Relaxed structures from a DFT study of GaN (P63mc); wurtzite structure, in shear on (10-11) along [-12-10]

They can include metastable forms, forms that only their symmetry keeps from distorting, and reference structures, such as a clean host or a free molecule. Many lattices were held, and may come from another functional.

The crystal (2 Ga and 2 N atoms), relaxed in r2SCAN with its shear strain held at 1.4% and its other strains free:
4
Lattice="-1.5606 -1.2964 2.4374 3.1869 0 0 0.0387 4.5843 2.4374" pbc="T T T"
Ga 1.606 -0.431 0.813
N 1.626 1.295 1.731
Ga 0.037 1.429 2.844
N 0.052 3.155 3.762

The crystal (2 Ga and 2 N atoms), relaxed in r2SCAN with its shear strain held at 3.5% and its other strains free:
4
Lattice="-1.5099 -1.2989 2.4383 3.1842 0 0 0.0964 4.5835 2.4383" pbc="T T T"
Ga 1.621 -0.432 0.813
N 1.675 1.295 1.73
Ga 0.094 1.426 2.846
N 0.128 3.152 3.765

The crystal (2 Ga and 2 N atoms), relaxed in r2SCAN with its shear strain held at 7% and its other strains free:
4
Lattice="-1.4232 -1.3084 2.4401 3.175 0 0 0.193 4.5813 2.4401" pbc="T T T"
Ga 1.643 -0.435 0.814
N 1.755 1.293 1.724
Ga 0.19 1.419 2.85
N 0.253 3.142 3.773

The crystal (2 Ga and 2 N atoms), relaxed in r2SCAN with its shear strain held at 10.5% and its other strains free:
4
Lattice="-1.334 -1.3232 2.4429 3.1611 0 0 0.2891 4.5773 2.4429" pbc="T T T"
Ga 1.664 -0.439 0.814
N 1.832 1.289 1.716
Ga 0.285 1.407 2.856
N 0.38 3.125 3.785

The crystal (2 Ga and 2 N atoms), relaxed in r2SCAN with its shear strain held at 14% and its other strains free:
4
Lattice="-1.2412 -1.3409 2.446 3.142 0 0 0.3817 4.5726 2.446" pbc="T T T"
Ga 1.683 -0.445 0.816
N 1.905 1.285 1.703
Ga 0.379 1.394 2.862
N 0.504 3.104 3.801

The crystal (2 Ga and 2 N atoms), relaxed in r2SCAN with its shear strain held at 17.5% and its other strains free:
4
Lattice="-1.1464 -1.3651 2.4514 3.1189 0 0 0.4742 4.5639 2.4514" pbc="T T T"
Ga 1.698 -0.452 0.818
N 1.977 1.28 1.688
Ga 0.477 1.373 2.871
N 0.626 3.073 3.825

The crystal (2 Ga and 2 N atoms), relaxed in r2SCAN with its shear strain held at 21% and its other strains free:
4
Lattice="-1.0483 -1.3871 2.4554 3.0944 0 0 0.5574 4.5542 2.4554" pbc="T T T"
Ga 1.714 -0.457 0.818
N 2.045 1.274 1.673
Ga 0.57 1.353 2.881
N 0.741 3.044 3.845

The crystal (2 Ga and 2 N atoms), relaxed in r2SCAN with its shear strain held at 24.5% and its other strains free:
4
Lattice="-0.9452 -1.4097 2.4605 3.0663 0 0 0.6297 4.5425 2.4605" pbc="T T T"
Ga 1.733 -0.462 0.816
N 2.104 1.267 1.657
Ga 0.659 1.33 2.896
N 0.851 3.013 3.869

The crystal (2 Ga and 2 N atoms), relaxed in r2SCAN with its shear strain held at 28% and its other strains free:
4
Lattice="-0.8359 -1.4306 2.4682 3.0376 0 0 0.6806 4.5268 2.4682" pbc="T T T"
Ga 1.756 -0.466 0.811
N 2.156 1.26 1.643
Ga 0.741 1.305 2.914
N 0.944 2.979 3.897

The crystal (2 Ga and 2 N atoms), relaxed in r2SCAN with its shear strain held at 35% and its other strains free:
4
Lattice="-0.5592 -1.4574 2.4894 2.9703 0 0 0.5953 4.4645 2.4894" pbc="T T T"
N 2.201 1.257 1.627
Ga 0.842 1.235 2.96
Ga 2.435 3.999 3.273
N 0.983 2.89 3.974

The crystal (2 Ga and 2 N atoms), relaxed in r2SCAN with its shear strain held at 33.25% and its other strains free:
4
Lattice="-0.6428 -1.4558 2.483 2.9898 0 0 0.6627 4.4883 2.483" pbc="T T T"
N 2.205 1.254 1.63
Ga 0.837 1.256 2.948
Ga 2.469 4.021 3.277
N 1.008 2.918 3.949

The crystal (2 Ga and 2 N atoms), relaxed in r2SCAN with its shear strain held at 31.5% and its other strains free:
4
Lattice="-0.7112 -1.4489 2.4772 3.0061 0 0 0.6825 4.503 2.4772" pbc="T T T"
Ga 1.789 -0.468 0.802
N 2.191 1.256 1.632
Ga 0.807 1.274 2.934
N 0.999 2.939 3.931

The crystal (2 Ga and 2 N atoms), relaxed in PBEsol with its shear strain held at 1.4% and its other strains free:
4
Lattice="-1.5596 -1.2953 2.4364 3.1848 0 0 0.0389 4.5828 2.4364" pbc="T T T"
Ga 1.603 -0.431 0.813
N 1.626 1.295 1.73
Ga 0.038 1.429 2.843
N 0.051 3.155 3.761

The crystal (2 Ga and 2 N atoms), relaxed in PBEsol with its shear strain held at 3.5% and its other strains free:
4
Lattice="-1.5092 -1.2981 2.4367 3.1822 0 0 0.097 4.5822 2.4367" pbc="T T T"
Ga 1.619 -0.432 0.813
N 1.676 1.295 1.728
Ga 0.095 1.427 2.844
N 0.127 3.151 3.763

The crystal (2 Ga and 2 N atoms), relaxed in PBEsol with its shear strain held at 7% and its other strains free:
4
Lattice="-1.4229 -1.3077 2.4382 3.1736 0 0 0.194 4.5801 2.4382" pbc="T T T"
Ga 1.642 -0.435 0.813
N 1.756 1.293 1.722
Ga 0.19 1.419 2.847
N 0.254 3.141 3.77

The crystal (2 Ga and 2 N atoms), relaxed in PBEsol with its shear strain held at 10.5% and its other strains free:
4
Lattice="-1.3333 -1.3216 2.441 3.1589 0 0 0.2899 4.5769 2.441" pbc="T T T"
Ga 1.662 -0.439 0.815
N 1.833 1.29 1.713
Ga 0.285 1.409 2.853
N 0.38 3.125 3.783

The crystal (2 Ga and 2 N atoms), relaxed in PBEsol with its shear strain held at 14% and its other strains free:
4
Lattice="-1.2411 -1.3424 2.4442 3.1389 0 0 0.3859 4.5705 2.4442" pbc="T T T"
Ga 1.679 -0.446 0.817
N 1.907 1.285 1.7
Ga 0.38 1.392 2.859
N 0.506 3.1 3.8

The crystal (2 Ga and 2 N atoms), relaxed in PBEsol with its shear strain held at 17.5% and its other strains free:
4
Lattice="-1.146 -1.364 2.4477 3.1166 0 0 0.4761 4.5634 2.4477" pbc="T T T"
Ga 1.696 -0.451 0.817
N 1.979 1.28 1.685
Ga 0.475 1.374 2.868
N 0.626 3.074 3.818

The crystal (2 Ga and 2 N atoms), relaxed in PBEsol with its shear strain held at 21% and its other strains free:
4
Lattice="-1.048 -1.3863 2.4522 3.0915 0 0 0.5605 4.5531 2.4522" pbc="T T T"
Ga 1.713 -0.457 0.817
N 2.047 1.273 1.67
Ga 0.568 1.353 2.879
N 0.743 3.044 3.841

The crystal (2 Ga and 2 N atoms), relaxed in PBEsol with its shear strain held at 24.5% and its other strains free:
4
Lattice="-0.946 -1.4119 2.4578 3.0626 0 0 0.6378 4.5428 2.4578" pbc="T T T"
Ga 1.73 -0.463 0.816
N 2.108 1.266 1.652
Ga 0.659 1.33 2.893
N 0.855 3.011 3.866

The crystal (2 Ga and 2 N atoms), relaxed in PBEsol with its shear strain held at 28% and its other strains free:
4
Lattice="-0.8348 -1.432 2.4648 3.0332 0 0 0.6833 4.5258 2.4648" pbc="T T T"
Ga 1.753 -0.466 0.81
N 2.159 1.26 1.638
Ga 0.74 1.304 2.91
N 0.943 2.976 3.894

The crystal (2 Ga and 2 N atoms), relaxed in PBEsol with its shear strain held at 35% and its other strains free:
4
Lattice="-0.5482 -1.458 2.4849 2.9621 0 0 0.5688 4.4589 2.4849" pbc="T T T"
N 2.197 1.258 1.621
Ga 0.826 1.229 2.956
Ga 2.413 3.994 3.264
N 0.959 2.883 3.972

The crystal (2 Ga and 2 N atoms), relaxed in PBEsol with its shear strain held at 33.25% and its other strains free:
4
Lattice="-0.6353 -1.4555 2.479 2.9833 0 0 0.6461 4.4852 2.479" pbc="T T T"
N 2.202 1.256 1.624
Ga 0.824 1.253 2.943
Ga 2.456 4.019 3.271
N 0.993 2.913 3.948

The crystal (2 Ga and 2 N atoms), relaxed in PBEsol with its shear strain held at 31.5% and its other strains free:
4
Lattice="-0.7074 -1.4495 2.4734 3.0003 0 0 0.6773 4.5018 2.4734" pbc="T T T"
Ga 1.787 -0.467 0.799
N 2.193 1.257 1.627
Ga 0.803 1.272 2.931
N 0.991 2.936 3.928

The crystal (2 Ga and 2 N atoms), relaxed in RPBE with its shear strain held at 1.4% and its other strains free:
4
Lattice="-1.5891 -1.3199 2.4816 3.2448 0 0 0.0398 4.6668 2.4816" pbc="T T T"
Ga 1.633 -0.44 0.827
N 1.656 1.319 1.762
Ga 0.039 1.454 2.895
N 0.052 3.212 3.831

The crystal (2 Ga and 2 N atoms), relaxed in RPBE with its shear strain held at 3.5% and its other strains free:
4
Lattice="-1.5376 -1.3222 2.4822 3.2424 0 0 0.0984 4.6663 2.4822" pbc="T T T"
Ga 1.649 -0.44 0.828
N 1.706 1.319 1.761
Ga 0.098 1.452 2.897
N 0.129 3.21 3.833

The crystal (2 Ga and 2 N atoms), relaxed in RPBE with its shear strain held at 7% and its other strains free:
4
Lattice="-1.4497 -1.3313 2.4844 3.234 0 0 0.1963 4.6648 2.4844" pbc="T T T"
Ga 1.673 -0.443 0.829
N 1.786 1.317 1.756
Ga 0.196 1.446 2.901
N 0.258 3.2 3.842

The crystal (2 Ga and 2 N atoms), relaxed in RPBE with its shear strain held at 10.5% and its other strains free:
4
Lattice="-1.3586 -1.3452 2.4878 3.2196 0 0 0.2935 4.6614 2.4878" pbc="T T T"
Ga 1.694 -0.447 0.83
N 1.863 1.314 1.747
Ga 0.293 1.435 2.907
N 0.387 3.184 3.855

The crystal (2 Ga and 2 N atoms), relaxed in RPBE with its shear strain held at 14% and its other strains free:
4
Lattice="-1.2651 -1.3647 2.492 3.2006 0 0 0.3905 4.6557 2.492" pbc="T T T"
Ga 1.711 -0.453 0.832
N 1.938 1.309 1.735
Ga 0.392 1.42 2.916
N 0.515 3.161 3.872

The crystal (2 Ga and 2 N atoms), relaxed in RPBE with its shear strain held at 17.5% and its other strains free:
4
Lattice="-1.1693 -1.385 2.4968 3.1798 0 0 0.4825 4.6492 2.4968" pbc="T T T"
Ga 1.728 -0.459 0.833
N 2.011 1.303 1.722
Ga 0.49 1.403 2.925
N 0.638 3.137 3.893

The crystal (2 Ga and 2 N atoms), relaxed in RPBE with its shear strain held at 21% and its other strains free:
4
Lattice="-1.0702 -1.4105 2.5027 3.1548 0 0 0.5702 4.6409 2.5027" pbc="T T T"
Ga 1.744 -0.466 0.834
N 2.078 1.297 1.706
Ga 0.588 1.382 2.938
N 0.759 3.106 3.917

The crystal (2 Ga and 2 N atoms), relaxed in RPBE with its shear strain held at 24.5% and its other strains free:
4
Lattice="-0.9665 -1.432 2.5095 3.1286 0 0 0.6438 4.6292 2.5095" pbc="T T T"
Ga 1.762 -0.47 0.834
N 2.14 1.29 1.69
Ga 0.682 1.361 2.954
N 0.869 3.075 3.942

The crystal (2 Ga and 2 N atoms), relaxed in RPBE with its shear strain held at 28% and its other strains free:
4
Lattice="-0.8575 -1.4512 2.5182 3.101 0 0 0.7011 4.6165 2.5182" pbc="T T T"
Ga 1.784 -0.472 0.831
N 2.194 1.283 1.677
Ga 0.772 1.339 2.974
N 0.967 3.045 3.972

The crystal (2 Ga and 2 N atoms), relaxed in RPBE with its shear strain held at 35% and its other strains free:
4
Lattice="-0.6013 -1.4809 2.5421 3.0423 0 0 0.687 4.5739 2.5421" pbc="T T T"
Ga 1.853 -0.473 0.815
N 2.258 1.278 1.655
Ga 0.911 1.284 3.028
N 1.065 2.972 4.045

The crystal (2 Ga and 2 N atoms), relaxed in RPBE with its shear strain held at 31.5% and its other strains free:
4
Lattice="-0.7379 -1.4695 2.5294 3.0719 0 0 0.7239 4.599 2.5294" pbc="T T T"
Ga 1.812 -0.474 0.825
N 2.235 1.279 1.664
Ga 0.851 1.314 3
N 1.04 3.01 4.007
